Relaxed structures: P63/mmc NiSb(10-10) on Pm-3n Nb3Sn(110)

2 cells of NiSb(10-10) on 1 of Nb3Sn(110), with [0001] along [001]; the film is strained by +3.7% and −4.4% in the plane and +0.6% along its normal. The learned potential PET-MAD placed the film on the substrate, for up to three pairs of terminations. DFT then relaxed up to 6 Å on each side of the interface, with the rest of the substrate held and the rest of the film rigid, and the same atoms of each slab alone.

The interface (24 Nb, 16 Ni, 16 Sb and 8 Sn atoms), relaxed in r2SCAN+rVV10:
64
Lattice="5.2912 0 0 0 7.4828 0 0 0 40.96" pbc="T T F"
Sn 2.641 3.77 6.715
Sn 0.001 7.459 6.709
Nb 5.285 4.586 7.623
Nb 2.645 6.643 7.624
Nb 1.32 1.871 8.566
Nb 3.97 1.873 8.562
Nb 2.643 4.749 9.464
Nb 5.287 6.478 9.459
Sn 2.646 0.012 10.435
Sn 5.289 3.731 10.435
Nb 5.29 0.929 11.315
Nb 2.642 2.816 11.314
Nb 1.323 5.612 12.274
Nb 3.968 5.612 12.274
Nb 2.646 0.935 13.21
Nb 0 2.806 13.21
Sn 0 0 14.145
Sn 2.646 3.741 14.145
Nb 0 4.677 15.08
Nb 2.646 6.548 15.08
Nb 1.34 1.881 15.985
Nb 3.965 1.886 15.985
Nb 2.659 4.68 16.936
Nb 0.021 6.544 16.965
Sn 2.671 7.46 17.807
Sn 0.005 3.705 17.896
Nb 2.645 2.851 18.772
Nb 0.033 0.92 18.979
Nb 1.316 5.607 19.718
Nb 3.987 5.596 19.752
Nb 2.736 1.001 20.408
Nb 5.268 2.915 20.828
Sb 2.617 3.45 21.6
Sb 2.605 6.634 22.186
Ni 1.296 1.282 22.872
Ni 3.945 1.272 22.917
Ni 1.21 4.865 23.098
Ni 4.035 4.869 23.078
Sb 5.266 6.856 24.14
Sb 5.266 2.995 24.179
Sb 2.612 1.194 25.147
Sb 2.628 4.89 25.248
Ni 1.302 3.024 26.413
Ni 3.94 3.021 26.418
Ni 1.308 6.799 26.392
Ni 3.933 6.801 26.393
Sb 5.267 1.17 27.583
Sb 5.267 4.911 27.583
Sb 2.621 3.04 28.649
Sb 2.621 6.781 28.649
Ni 1.309 1.169 29.814
Ni 3.932 1.169 29.813
Ni 1.309 4.91 29.814
Ni 3.932 4.911 29.813
Sb 5.267 3.04 30.919
Sb 5.267 6.781 30.919
Sb 2.622 1.167 32.131
Sb 2.622 4.908 32.131
Ni 1.246 3.038 33.094
Ni 3.995 3.037 33.096
Ni 1.246 6.78 33.094
Ni 3.995 6.778 33.096
Sb 5.269 1.167 34.335
Sb 5.269 4.908 34.335

The slab of Pm-3n Nb3Sn(110) alone (24 Nb and 8 Sn atoms), relaxed in r2SCAN+rVV10:
32
Lattice="5.2912 0 0 0 7.4828 0 0 0 26.88" pbc="T T F"
Sn 2.641 3.77 6.546
Sn 0.001 7.459 6.54
Nb 5.285 4.586 7.453
Nb 2.645 6.643 7.455
Nb 1.32 1.871 8.397
Nb 3.97 1.873 8.393
Nb 2.643 4.749 9.295
Nb 5.287 6.478 9.29
Sn 2.646 0.012 10.266
Sn 5.289 3.731 10.266
Nb 5.29 0.929 11.146
Nb 2.642 2.816 11.145
Nb 1.323 5.612 12.105
Nb 3.968 5.612 12.105
Nb 2.646 0.935 13.041
Nb 0 2.806 13.041
Sn 0 0 13.976
Sn 2.646 3.741 13.976
Nb 0 4.677 14.911
Nb 2.646 6.548 14.911
Nb 1.323 1.871 15.802
Nb 3.968 1.871 15.802
Nb 2.645 4.702 16.793
Nb 0 6.523 16.793
Sn 2.646 0.052 17.644
Sn 0 3.69 17.643
Nb 0 0.967 18.894
Nb 2.646 2.776 18.894
Nb 1.324 5.612 19.436
Nb 3.97 5.612 19.437
Nb 2.642 0.732 20.373
Nb 5.289 3.011 20.372

The strained slab of P63/mmc NiSb(10-10) alone (16 Ni and 16 Sb atoms), relaxed in r2SCAN+rVV10:
32
Lattice="5.2912 0 0 0 7.4828 0 0 0 25.6" pbc="T T F"
Sb 2.629 3.014 6.59
Sb 2.626 6.755 6.59
Ni 1.355 1.144 7.797
Ni 3.9 1.143 7.797
Ni 1.355 4.884 7.797
Ni 3.9 4.886 7.797
Sb 5.272 3.014 8.754
Sb 5.274 6.756 8.754
Sb 2.627 1.145 9.967
Sb 2.627 4.886 9.966
Ni 1.294 3.015 11.097
Ni 3.96 3.016 11.098
Ni 1.294 6.757 11.097
Ni 3.96 6.757 11.098
Sb 5.273 1.145 12.266
Sb 5.273 4.887 12.266
Sb 2.627 3.015 13.332
Sb 2.627 6.757 13.332
Ni 1.315 1.144 14.497
Ni 3.938 1.145 14.495
Ni 1.315 4.886 14.497
Ni 3.938 4.886 14.495
Sb 5.273 3.015 15.602
Sb 5.273 6.756 15.602
Sb 2.627 1.142 16.814
Sb 2.627 4.883 16.814
Ni 1.252 3.013 17.777
Ni 4.001 3.012 17.778
Ni 1.252 6.755 17.777
Ni 4.001 6.754 17.778
Sb 5.275 1.142 19.017
Sb 5.275 4.884 19.017

The interface (24 Nb, 16 Ni, 16 Sb and 8 Sn atoms), relaxed in r2SCAN+rVV10:
64
Lattice="5.2912 0 0 0 7.4828 0 0 0 40.96" pbc="T T F"
Sn 0 7.468 6.532
Nb 2.645 6.74 7.52
Nb 0.004 4.641 7.576
Nb 1.317 1.853 8.459
Nb 3.973 1.856 8.457
Nb 2.644 4.736 9.153
Nb 5.289 6.48 9.288
Sn 5.29 3.742 10.31
Sn 2.645 7.477 10.307
Nb 0 0.944 11.149
Nb 2.643 2.832 11.129
Nb 1.323 5.612 12.117
Nb 3.968 5.612 12.117
Nb 2.646 0.935 13.052
Nb 0 2.806 13.052
Sn 0 0 13.988
Sn 2.646 3.741 13.988
Nb 0 4.677 14.923
Nb 2.646 6.548 14.923
Nb 1.319 1.865 15.849
Nb 3.971 1.864 15.85
Nb 2.644 4.714 16.797
Nb 5.29 6.563 16.797
Sn 5.29 3.788 17.699
Sn 2.644 7.478 17.716
Nb 2.644 2.725 18.545
Nb 5.29 0.971 18.625
Nb 1.319 5.694 19.63
Nb 3.968 5.694 19.631
Nb 5.288 2.868 20.403
Nb 2.644 0.759 20.666
Sn 2.642 3.581 21.14
Sb 5.29 0.349 21.432
Sb 5.288 4.822 22.249
Ni 1.304 2.806 23.155
Ni 3.979 2.808 23.156
Ni 1.377 6.649 23.192
Ni 3.903 6.65 23.187
Sb 2.642 1.01 24.338
Sb 2.641 4.731 24.364
Sb 5.287 2.807 25.356
Sb 5.285 6.619 25.383
Ni 1.322 0.974 26.592
Ni 3.959 0.974 26.593
Ni 1.304 4.707 26.571
Ni 3.977 4.706 26.571
Sb 2.64 2.841 27.762
Sb 2.64 6.582 27.762
Sb 5.285 0.97 28.828
Sb 5.285 4.711 28.828
Ni 1.305 2.841 29.992
Ni 3.974 2.84 29.993
Ni 1.305 6.582 29.992
Ni 3.974 6.582 29.993
Sb 2.64 0.969 31.098
Sb 2.64 4.711 31.098
Sb 5.286 2.838 32.31
Sb 5.286 6.579 32.31
Ni 1.368 0.967 33.274
Ni 3.911 0.968 33.273
Ni 1.368 4.708 33.274
Ni 3.911 4.709 33.273
Sb 2.642 2.838 34.514
Sb 2.642 6.579 34.514

The slab of Pm-3n Nb3Sn(110) alone (24 Nb and 8 Sn atoms), relaxed in r2SCAN+rVV10:
32
Lattice="5.2912 0 0 0 7.4828 0 0 0 28" pbc="T T F"
Sn 0 7.468 6.546
Nb 2.645 6.74 7.534
Nb 0.004 4.641 7.59
Nb 1.317 1.853 8.473
Nb 3.973 1.856 8.472
Nb 2.644 4.736 9.167
Nb 5.289 6.48 9.302
Sn 5.29 3.742 10.324
Sn 2.645 7.477 10.321
Nb 2.643 2.832 11.143
Nb 0 0.944 11.163
Nb 1.323 5.612 12.131
Nb 3.968 5.612 12.131
Nb 2.646 0.935 13.066
Nb 0 2.806 13.066
Sn 0 0 14.002
Sn 2.646 3.741 14.002
Nb 0 4.677 14.937
Nb 2.646 6.548 14.937
Nb 1.316 1.869 15.849
Nb 3.977 1.87 15.85
Nb 2.649 4.706 16.814
Nb 0.001 6.562 16.824
Sn 2.647 0.027 17.687
Sn 0.002 3.729 17.691
Nb 2.648 2.764 18.712
Nb 0.002 1.001 18.866
Nb 1.309 5.634 19.523
Nb 3.986 5.637 19.528
Nb 2.661 0.965 20.408
Nb 0 3.114 20.486
Sn 2.646 3.815 21.45

The interface (24 Nb, 16 Ni, 16 Sb and 8 Sn atoms), relaxed in r2SCAN+rVV10:
64
Lattice="5.2912 0 0 0 7.4828 0 0 0 40.96" pbc="T T F"
Nb 5.288 4.546 6.716
Nb 2.644 6.701 6.719
Nb 1.325 1.867 7.628
Nb 3.957 1.878 7.625
Nb 0.002 6.484 8.25
Nb 2.646 4.749 8.25
Sn 0.001 3.761 9.436
Sn 2.65 7.462 9.441
Nb 0.003 0.925 10.212
Nb 2.645 2.818 10.211
Nb 1.326 5.612 11.232
Nb 3.971 5.61 11.232
Nb 2.646 0.935 12.138
Nb 0 2.806 12.138
Sn 0 0 13.073
Sn 2.646 3.741 13.073
Nb 0 4.677 14.009
Nb 2.646 6.548 14.009
Nb 1.323 1.871 14.944
Nb 3.968 1.871 14.944
Nb 2.679 4.669 15.881
Nb 5.26 6.56 15.882
Sn 2.598 0.01 16.769
Sn 0.049 3.736 16.767
Nb 5.263 0.99 17.779
Nb 2.674 2.755 17.778
Nb 3.974 5.618 18.473
Nb 1.326 5.617 18.841
Nb 2.352 0.777 19.582
Nb 0.307 2.968 19.573
Sn 4.795 0.051 20.515
Sn 3.155 3.709 20.502
Sb 1.354 5.645 21.788
Sb 1.335 1.899 22.043
Ni 2.727 0.019 22.934
Ni 5.265 3.792 22.954
Ni 2.66 3.806 23.098
Ni 0.037 7.474 23.106
Sb 3.992 1.901 24.168
Sb 3.989 5.644 24.173
Sb 1.404 0.023 25.226
Sb 1.297 3.787 25.227
Ni 0.031 1.892 26.406
Ni 2.666 1.918 26.407
Ni 2.67 5.632 26.412
Ni 0.027 5.661 26.41
Sb 3.995 0.034 27.593
Sb 3.995 3.776 27.593
Sb 1.348 1.904 28.659
Sb 1.348 5.646 28.659
Ni 0.037 0.033 29.824
Ni 2.659 0.034 29.823
Ni 0.037 3.775 29.824
Ni 2.659 3.775 29.823
Sb 3.995 1.904 30.929
Sb 3.995 5.645 30.929
Sb 1.349 0.031 32.141
Sb 1.349 3.772 32.141
Ni 2.723 1.901 33.105
Ni 5.265 1.903 33.104
Ni 2.723 5.643 33.105
Ni 5.265 5.644 33.104
Sb 3.997 0.031 34.344
Sb 3.997 3.773 34.344

The slab of Pm-3n Nb3Sn(110) alone (24 Nb and 8 Sn atoms), relaxed in r2SCAN+rVV10:
32
Lattice="5.2912 0 0 0 7.4828 0 0 0 26.88" pbc="T T F"
Nb 5.288 4.546 6.541
Nb 2.644 6.701 6.544
Nb 3.957 1.878 7.45
Nb 1.325 1.867 7.453
Nb 2.646 4.749 8.075
Nb 0.002 6.484 8.075
Sn 0.001 3.761 9.261
Sn 2.65 7.462 9.266
Nb 0.003 0.925 10.037
Nb 2.645 2.818 10.036
Nb 1.326 5.612 11.057
Nb 3.971 5.61 11.057
Nb 2.646 0.935 11.963
Nb 0 2.806 11.963
Sn 0 0 12.898
Sn 2.646 3.741 12.898
Nb 0 4.677 13.834
Nb 2.646 6.548 13.834
Nb 1.323 1.871 14.769
Nb 3.968 1.871 14.769
Nb 2.646 4.672 15.71
Nb 0.001 6.552 15.71
Sn 0 3.768 16.609
Sn 2.646 7.456 16.609
Nb 5.29 1.027 17.559
Nb 2.644 2.716 17.558
Nb 1.325 5.611 18.542
Nb 3.971 5.613 18.543
Nb 2.654 0.821 19.403
Nb 0.005 2.921 19.403
Sn 0.008 0.095 20.287
Sn 2.65 3.647 20.286
